Relaxed structures from a DFT study of the reaction TiCl4 → TiCl3* + Cl* (dissociative adsorption) on bare Rh(111)

They can include metastable forms and reference structures, such as a clean host or a free molecule. Learned potentials proposed many of the starting structures, and made any amorphous part.

A slab (Cl4Rh64Ti, net moment 1.8 μB), relaxed in r2SCAN+rVV10 with the first 32 atoms held:
69
Lattice="10.7142 0 0 -5.3571 9.2788 0 0 0 25" pbc="T T F"
Rh 0 1.546 6
Rh 2.679 1.546 6
Rh 5.357 1.546 6
Rh 8.036 1.546 6
Rh -1.339 3.866 6
Rh 1.339 3.866 6
Rh 4.018 3.866 6
Rh 6.696 3.866 6
Rh -2.679 6.186 6
Rh 0 6.186 6
Rh 2.679 6.186 6
Rh 5.357 6.186 6
Rh -4.018 8.506 6
Rh -1.339 8.506 6
Rh 1.339 8.506 6
Rh 4.018 8.506 6
Rh 1.339 0.773 8.187
Rh 4.018 0.773 8.187
Rh 6.696 0.773 8.187
Rh 9.375 0.773 8.187
Rh 0 3.093 8.187
Rh 2.679 3.093 8.187
Rh 5.357 3.093 8.187
Rh 8.036 3.093 8.187
Rh -1.339 5.413 8.187
Rh 1.339 5.413 8.187
Rh 4.018 5.413 8.187
Rh 6.696 5.413 8.187
Rh -2.679 7.732 8.187
Rh 0 7.732 8.187
Rh 2.679 7.732 8.187
Rh 5.357 7.732 8.187
Rh 8.031 0.004 10.334
Rh 1.342 2.318 10.329
Rh 4.014 2.32 10.315
Rh 6.702 2.324 10.333
Rh -0.005 4.646 10.335
Rh 2.685 4.638 10.341
Rh 4.021 6.954 10.333
Rh 6.694 6.954 10.333
Rh -5.355 9.277 10.33
Rh 0.002 9.269 10.326
Rh 2.686 0.009 10.353
Rh 9.353 2.314 10.358
Rh 5.35 4.615 10.393
Rh 8.022 4.639 10.352
Rh -1.345 6.984 10.371
Rh 1.337 6.98 10.364
Rh 2.641 1.545 12.488
Rh 5.346 1.538 12.488
Rh 8.084 1.531 12.538
Rh 0.008 1.551 12.484
Rh -1.323 3.874 12.49
Rh 1.311 3.879 12.48
Rh -2.675 6.191 12.491
Rh -0.001 6.178 12.497
Rh 2.678 6.181 12.486
Rh 5.357 6.203 12.496
Rh -4.027 8.501 12.489
Rh 1.372 8.477 12.535
Rh 4.052 8.488 12.478
Rh 3.99 3.889 12.57
Rh 6.723 3.904 12.589
Rh -1.351 8.493 12.59
Ti 5.4 1.815 14.605
Cl 7.407 0.391 14.714
Cl 3.498 3.24 14.899
Cl 6.83 3.694 15.014
Cl -1.257 9.101 14.985

A slab (Cl4Rh64Ti, net moment 1.8 μB), relaxed in r2SCAN+rVV10 with the first 32 atoms held:
69
Lattice="10.7142 0 0 -5.3571 9.2788 0 0 0 25" pbc="T T F"
Rh 0 1.546 6
Rh 2.679 1.546 6
Rh 5.357 1.546 6
Rh 8.036 1.546 6
Rh -1.339 3.866 6
Rh 1.339 3.866 6
Rh 4.018 3.866 6
Rh 6.696 3.866 6
Rh -2.679 6.186 6
Rh 0 6.186 6
Rh 2.679 6.186 6
Rh 5.357 6.186 6
Rh -4.018 8.506 6
Rh -1.339 8.506 6
Rh 1.339 8.506 6
Rh 4.018 8.506 6
Rh 1.339 0.773 8.187
Rh 4.018 0.773 8.187
Rh 6.696 0.773 8.187
Rh 9.375 0.773 8.187
Rh 0 3.093 8.187
Rh 2.679 3.093 8.187
Rh 5.357 3.093 8.187
Rh 8.036 3.093 8.187
Rh -1.339 5.413 8.187
Rh 1.339 5.413 8.187
Rh 4.018 5.413 8.187
Rh 6.696 5.413 8.187
Rh -2.679 7.732 8.187
Rh 0 7.732 8.187
Rh 2.679 7.732 8.187
Rh 5.357 7.732 8.187
Rh 2.683 0.004 10.334
Rh 4.012 2.323 10.332
Rh 6.7 2.32 10.314
Rh 9.373 2.318 10.329
Rh 0.006 4.646 10.335
Rh 8.03 4.638 10.341
Rh 4.02 6.954 10.333
Rh 6.693 6.954 10.333
Rh -0.002 9.268 10.326
Rh 5.356 9.277 10.331
Rh 8.028 0.007 10.35
Rh 1.362 2.315 10.359
Rh 2.692 4.64 10.351
Rh 5.363 4.615 10.394
Rh -1.337 6.98 10.363
Rh 1.345 6.984 10.371
Rh 2.629 1.53 12.537
Rh 5.369 1.539 12.486
Rh 8.075 1.544 12.483
Rh -0.009 1.551 12.484
Rh -1.313 3.879 12.481
Rh 1.323 3.875 12.49
Rh -2.679 6.182 12.485
Rh 0 6.18 12.498
Rh 2.674 6.192 12.491
Rh 5.356 6.203 12.496
Rh -4.052 8.487 12.478
Rh -1.371 8.478 12.537
Rh 4.026 8.501 12.488
Rh 3.992 3.907 12.591
Rh 6.725 3.888 12.573
Rh 1.348 8.496 12.591
Ti 5.307 1.838 14.603
Cl 3.314 0.39 14.712
Cl 7.179 3.291 14.919
Cl 3.852 3.699 15.009
Cl 1.271 9.137 14.979

A slab (Cl4Rh64Ti, net moment 1.4 μB), relaxed in r2SCAN+rVV10 with the first 32 atoms held:
69
Lattice="10.7142 0 0 -5.3571 9.2788 0 0 0 25" pbc="T T F"
Rh 0 1.546 6
Rh 2.679 1.546 6
Rh 5.357 1.546 6
Rh 8.036 1.546 6
Rh -1.339 3.866 6
Rh 1.339 3.866 6
Rh 4.018 3.866 6
Rh 6.696 3.866 6
Rh -2.679 6.186 6
Rh 0 6.186 6
Rh 2.679 6.186 6
Rh 5.357 6.186 6
Rh -4.018 8.506 6
Rh -1.339 8.506 6
Rh 1.339 8.506 6
Rh 4.018 8.506 6
Rh 1.339 0.773 8.187
Rh 4.018 0.773 8.187
Rh 6.696 0.773 8.187
Rh 9.375 0.773 8.187
Rh 0 3.093 8.187
Rh 2.679 3.093 8.187
Rh 5.357 3.093 8.187
Rh 8.036 3.093 8.187
Rh -1.339 5.413 8.187
Rh 1.339 5.413 8.187
Rh 4.018 5.413 8.187
Rh 6.696 5.413 8.187
Rh -2.679 7.732 8.187
Rh 0 7.732 8.187
Rh 2.679 7.732 8.187
Rh 5.357 7.732 8.187
Rh 0.002 0.005 10.337
Rh 2.681 0.009 10.345
Rh 5.36 0.001 10.336
Rh -1.333 2.32 10.333
Rh 4.014 2.32 10.333
Rh 6.687 2.319 10.342
Rh 0.01 4.635 10.342
Rh 5.358 4.644 10.321
Rh 8.034 4.634 10.343
Rh -1.333 6.959 10.337
Rh 4.015 6.952 10.34
Rh 6.689 6.954 10.343
Rh 2.679 9.277 10.332
Rh 1.361 2.326 10.382
Rh 2.673 4.639 10.365
Rh 1.354 6.945 10.36
Rh -0.021 1.53 12.492
Rh 5.38 1.544 12.497
Rh 8.034 1.547 12.491
Rh -1.363 3.867 12.489
Rh 6.701 3.867 12.51
Rh -2.68 6.182 12.496
Rh -0.021 6.196 12.49
Rh 5.378 6.193 12.494
Rh -4.021 8.493 12.489
Rh -1.338 8.483 12.486
Rh 1.332 8.516 12.488
Rh 4.024 8.524 12.484
Rh 2.676 1.516 12.56
Rh 1.287 3.857 12.579
Rh 4.056 3.863 12.556
Rh 2.678 6.224 12.562
Ti 3.415 3.869 14.693
Cl 3.198 1.447 14.886
Cl 3.235 6.29 14.884
Cl 1.002 3.886 14.957
Cl 5.31 3.849 15.887

A slab (Cl4Rh64Ti, net moment 1.9 μB), relaxed in r2SCAN+rVV10 with the first 32 atoms held:
69
Lattice="10.7142 0 0 -5.3571 9.2788 0 0 0 25" pbc="T T F"
Rh 0 1.546 6
Rh 2.679 1.546 6
Rh 5.357 1.546 6
Rh 8.036 1.546 6
Rh -1.339 3.866 6
Rh 1.339 3.866 6
Rh 4.018 3.866 6
Rh 6.696 3.866 6
Rh -2.679 6.186 6
Rh 0 6.186 6
Rh 2.679 6.186 6
Rh 5.357 6.186 6
Rh -4.018 8.506 6
Rh -1.339 8.506 6
Rh 1.339 8.506 6
Rh 4.018 8.506 6
Rh 1.339 0.773 8.187
Rh 4.018 0.773 8.187
Rh 6.696 0.773 8.187
Rh 9.375 0.773 8.187
Rh 0 3.093 8.187
Rh 2.679 3.093 8.187
Rh 5.357 3.093 8.187
Rh 8.036 3.093 8.187
Rh -1.339 5.413 8.187
Rh 1.339 5.413 8.187
Rh 4.018 5.413 8.187
Rh 6.696 5.413 8.187
Rh -2.679 7.732 8.187
Rh 0 7.732 8.187
Rh 2.679 7.732 8.187
Rh 5.357 7.732 8.187
Rh 2.677 0.001 10.332
Rh 1.342 2.319 10.332
Rh 6.697 2.31 10.329
Rh 9.37 2.323 10.334
Rh -2.67 4.644 10.329
Rh 2.68 4.638 10.332
Rh 5.355 4.64 10.314
Rh 1.334 6.962 10.334
Rh 4.02 6.959 10.333
Rh -5.355 9.277 10.332
Rh 5.349 0.019 10.361
Rh 8.031 0.021 10.36
Rh 4.028 2.339 10.38
Rh -0.021 4.632 10.36
Rh 6.684 6.94 10.381
Rh -1.359 6.956 10.36
Rh 0.035 1.526 12.478
Rh 2.667 1.54 12.493
Rh 8.071 1.512 12.537
Rh -1.291 3.851 12.538
Rh 1.344 3.868 12.484
Rh 3.991 3.866 12.531
Rh 6.7 3.863 12.486
Rh 0.01 6.192 12.492
Rh 2.64 6.209 12.474
Rh 5.344 6.209 12.532
Rh -4.018 8.518 12.493
Rh -1.339 8.505 12.49
Rh 1.338 8.494 12.493
Rh 4.018 8.501 12.484
Rh 5.34 1.513 12.589
Rh -2.657 6.217 12.589
Ti 6.644 3.9 14.607
Cl 8.761 2.675 14.723
Cl 4.536 5.118 14.724
Cl 5.494 1.847 15.027
Cl -2.865 5.921 15.027

A slab (Cl4Rh64Ti, net moment 1.7 μB), relaxed in r2SCAN+rVV10 with the first 32 atoms held:
69
Lattice="10.7142 0 0 -5.3571 9.2788 0 0 0 25" pbc="T T F"
Rh 0 1.546 6
Rh 2.679 1.546 6
Rh 5.357 1.546 6
Rh 8.036 1.546 6
Rh -1.339 3.866 6
Rh 1.339 3.866 6
Rh 4.018 3.866 6
Rh 6.696 3.866 6
Rh -2.679 6.186 6
Rh 0 6.186 6
Rh 2.679 6.186 6
Rh 5.357 6.186 6
Rh -4.018 8.506 6
Rh -1.339 8.506 6
Rh 1.339 8.506 6
Rh 4.018 8.506 6
Rh 1.339 0.773 8.187
Rh 4.018 0.773 8.187
Rh 6.696 0.773 8.187
Rh 9.375 0.773 8.187
Rh 0 3.093 8.187
Rh 2.679 3.093 8.187
Rh 5.357 3.093 8.187
Rh 8.036 3.093 8.187
Rh -1.339 5.413 8.187
Rh 1.339 5.413 8.187
Rh 4.018 5.413 8.187
Rh 6.696 5.413 8.187
Rh -2.679 7.732 8.187
Rh 0 7.732 8.187
Rh 2.679 7.732 8.187
Rh 5.357 7.732 8.187
Rh 2.685 0 10.334
Rh 1.34 2.325 10.334
Rh 4.021 2.32 10.336
Rh 6.695 2.315 10.334
Rh 9.37 2.318 10.34
Rh 5.355 4.638 10.33
Rh 0.008 4.651 10.347
Rh -1.328 6.958 10.34
Rh 4.009 6.958 10.344
Rh 6.695 6.956 10.337
Rh 2.679 9.273 10.326
Rh 5.349 9.277 10.334
Rh 5.354 0.01 10.35
Rh 2.688 4.644 10.383
Rh 8.023 4.63 10.359
Rh 1.34 6.951 10.374
Rh 0.002 1.542 12.495
Rh 2.648 1.524 12.491
Rh 5.357 1.508 12.526
Rh 8.063 1.53 12.499
Rh -1.335 3.843 12.487
Rh 1.327 3.837 12.489
Rh 3.992 3.857 12.512
Rh 6.734 3.878 12.523
Rh -2.695 6.196 12.484
Rh 5.383 6.217 12.482
Rh -4.018 8.511 12.492
Rh -1.362 8.514 12.489
Rh 4.037 8.523 12.491
Rh -0.043 6.16 12.596
Rh 2.721 6.163 12.601
Rh 1.342 8.538 12.563
Cl 5.359 3.096 14.366
Ti 1.324 7.564 14.606
Cl -0.497 6.183 14.991
Cl 3.18 6.237 14.988
Cl 1.312 9.179 16.119

A slab (Cl4Rh64Ti, net moment 1.8 μB), relaxed in r2SCAN+rVV10 with the first 32 atoms held:
69
Lattice="10.7142 0 0 -5.3571 9.2788 0 0 0 25" pbc="T T F"
Rh 0 1.546 6
Rh 2.679 1.546 6
Rh 5.357 1.546 6
Rh 8.036 1.546 6
Rh -1.339 3.866 6
Rh 1.339 3.866 6
Rh 4.018 3.866 6
Rh 6.696 3.866 6
Rh -2.679 6.186 6
Rh 0 6.186 6
Rh 2.679 6.186 6
Rh 5.357 6.186 6
Rh -4.018 8.506 6
Rh -1.339 8.506 6
Rh 1.339 8.506 6
Rh 4.018 8.506 6
Rh 1.339 0.773 8.187
Rh 4.018 0.773 8.187
Rh 6.696 0.773 8.187
Rh 9.375 0.773 8.187
Rh 0 3.093 8.187
Rh 2.679 3.093 8.187
Rh 5.357 3.093 8.187
Rh 8.036 3.093 8.187
Rh -1.339 5.413 8.187
Rh 1.339 5.413 8.187
Rh 4.018 5.413 8.187
Rh 6.696 5.413 8.187
Rh -2.679 7.732 8.187
Rh 0 7.732 8.187
Rh 2.679 7.732 8.187
Rh 5.357 7.732 8.187
Rh 0.001 0 10.338
Rh 5.357 0.002 10.336
Rh 8.032 0.008 10.332
Rh 1.338 2.322 10.325
Rh 6.701 2.323 10.325
Rh 2.681 4.637 10.336
Rh 5.363 4.647 10.324
Rh -4.014 6.95 10.345
Rh -1.343 6.952 10.344
Rh 4.022 6.957 10.334
Rh -2.675 9.276 10.33
Rh 4.04 2.315 10.364
Rh 9.351 2.322 10.374
Rh -2.674 4.649 10.377
Rh -0.016 4.638 10.352
Rh 1.334 6.973 10.361
Rh 0.023 1.534 12.485
Rh 8.061 1.538 12.513
Rh 2.674 1.556 12.489
Rh 5.323 1.571 12.533
Rh 1.362 3.867 12.486
Rh 4.011 3.874 12.502
Rh 0.021 6.184 12.485
Rh 2.686 6.175 12.493
Rh 5.331 6.192 12.494
Rh -4.031 8.533 12.487
Rh -1.35 8.514 12.48
Rh 1.343 8.457 12.52
Rh 4.041 8.487 12.488
Rh -1.284 3.849 12.6
Rh 6.662 3.875 12.562
Rh -2.682 6.245 12.604
Cl 6.683 0.71 14.371
Ti 7.457 4.496 14.592
Cl -1.216 3.497 15.016
Cl -2.827 6.757 14.966
Cl 5.936 3.936 16.102

A slab (Cl4Rh64Ti, net moment 1.8 μB), relaxed in r2SCAN+rVV10 with the first 32 atoms held:
69
Lattice="10.7142 0 0 -5.3571 9.2788 0 0 0 25" pbc="T T F"
Rh 0 1.546 6
Rh 2.679 1.546 6
Rh 5.357 1.546 6
Rh 8.036 1.546 6
Rh -1.339 3.866 6
Rh 1.339 3.866 6
Rh 4.018 3.866 6
Rh 6.696 3.866 6
Rh -2.679 6.186 6
Rh 0 6.186 6
Rh 2.679 6.186 6
Rh 5.357 6.186 6
Rh -4.018 8.506 6
Rh -1.339 8.506 6
Rh 1.339 8.506 6
Rh 4.018 8.506 6
Rh 1.339 0.773 8.187
Rh 4.018 0.773 8.187
Rh 6.696 0.773 8.187
Rh 9.375 0.773 8.187
Rh 0 3.093 8.187
Rh 2.679 3.093 8.187
Rh 5.357 3.093 8.187
Rh 8.036 3.093 8.187
Rh -1.339 5.413 8.187
Rh 1.339 5.413 8.187
Rh 4.018 5.413 8.187
Rh 6.696 5.413 8.187
Rh -2.679 7.732 8.187
Rh 0 7.732 8.187
Rh 2.679 7.732 8.187
Rh 5.357 7.732 8.187
Rh 2.673 0 10.332
Rh 5.364 0 10.335
Rh 8.038 0.001 10.346
Rh -1.337 2.314 10.341
Rh 4.021 2.314 10.336
Rh 6.674 2.315 10.344
Rh -2.674 4.633 10.33
Rh -0.001 4.633 10.328
Rh 2.68 4.639 10.338
Rh 5.36 4.639 10.339
Rh -4.022 6.969 10.333
Rh 1.344 6.966 10.332
Rh 4.018 6.964 10.338
Rh 10.695 0.011 10.4
Rh 1.352 2.308 10.366
Rh -1.338 6.977 10.36
Rh 2.671 1.566 12.506
Rh 5.393 1.566 12.52
Rh -1.343 3.892 12.491
Rh 1.347 3.887 12.483
Rh 4.03 3.894 12.492
Rh 6.708 3.87 12.495
Rh -2.678 6.172 12.49
Rh 0.003 6.175 12.488
Rh 2.674 6.168 12.484
Rh 5.372 6.17 12.486
Rh -4.015 8.469 12.491
Rh -1.338 8.458 12.526
Rh 1.341 8.479 12.49
Rh 0.032 1.559 12.603
Rh 8.024 1.561 12.573
Rh 4.032 8.468 12.607
Cl 4.011 0.767 14.368
Ti 8.782 1.129 14.643
Cl 0.18 2.005 14.996
Cl 3.672 8.135 15.002
Cl 7.354 1.972 16.107

A slab (Cl4Rh64Ti, net moment 2 μB), relaxed in r2SCAN+rVV10 with the first 32 atoms held:
69
Lattice="10.7142 0 0 -5.3571 9.2788 0 0 0 25" pbc="T T F"
Rh 0 1.546 6
Rh 2.679 1.546 6
Rh 5.357 1.546 6
Rh 8.036 1.546 6
Rh -1.339 3.866 6
Rh 1.339 3.866 6
Rh 4.018 3.866 6
Rh 6.696 3.866 6
Rh -2.679 6.186 6
Rh 0 6.186 6
Rh 2.679 6.186 6
Rh 5.357 6.186 6
Rh -4.018 8.506 6
Rh -1.339 8.506 6
Rh 1.339 8.506 6
Rh 4.018 8.506 6
Rh 1.339 0.773 8.187
Rh 4.018 0.773 8.187
Rh 6.696 0.773 8.187
Rh 9.375 0.773 8.187
Rh 0 3.093 8.187
Rh 2.679 3.093 8.187
Rh 5.357 3.093 8.187
Rh 8.036 3.093 8.187
Rh -1.339 5.413 8.187
Rh 1.339 5.413 8.187
Rh 4.018 5.413 8.187
Rh 6.696 5.413 8.187
Rh -2.679 7.732 8.187
Rh 0 7.732 8.187
Rh 2.679 7.732 8.187
Rh 5.357 7.732 8.187
Rh 2.68 0 10.334
Rh 5.358 -0.001 10.332
Rh 8.035 0.001 10.329
Rh 1.33 2.32 10.345
Rh -2.68 4.643 10.327
Rh 0.004 4.641 10.325
Rh 2.676 4.638 10.327
Rh -4.014 6.958 10.33
Rh 4.019 6.963 10.331
Rh -0.001 0.016 10.36
Rh 4.036 2.311 10.363
Rh 6.701 2.329 10.353
Rh 9.358 2.305 10.352
Rh 5.371 4.635 10.357
Rh -1.334 6.953 10.352
Rh 1.326 6.968 10.386
Rh 2.677 1.548 12.489
Rh 8.049 1.54 12.506
Rh 5.313 1.562 12.527
Rh -1.336 3.871 12.524
Rh 1.372 3.868 12.48
Rh 4.006 3.876 12.491
Rh -2.694 6.215 12.484
Rh 2.697 6.178 12.488
Rh 5.348 6.197 12.489
Rh -4.016 8.503 12.492
Rh -1.373 8.505 12.488
Rh 1.346 8.47 12.516
Rh 4.044 8.482 12.489
Rh 0.018 1.533 12.58
Rh 6.673 3.907 12.576
Rh 0.017 6.2 12.58
Cl 6.671 0.707 14.377
Ti -1.307 3.94 14.659
Cl -0.209 1.958 15.107
Cl 7.157 4.125 15.113
Cl -0.122 5.869 15.099
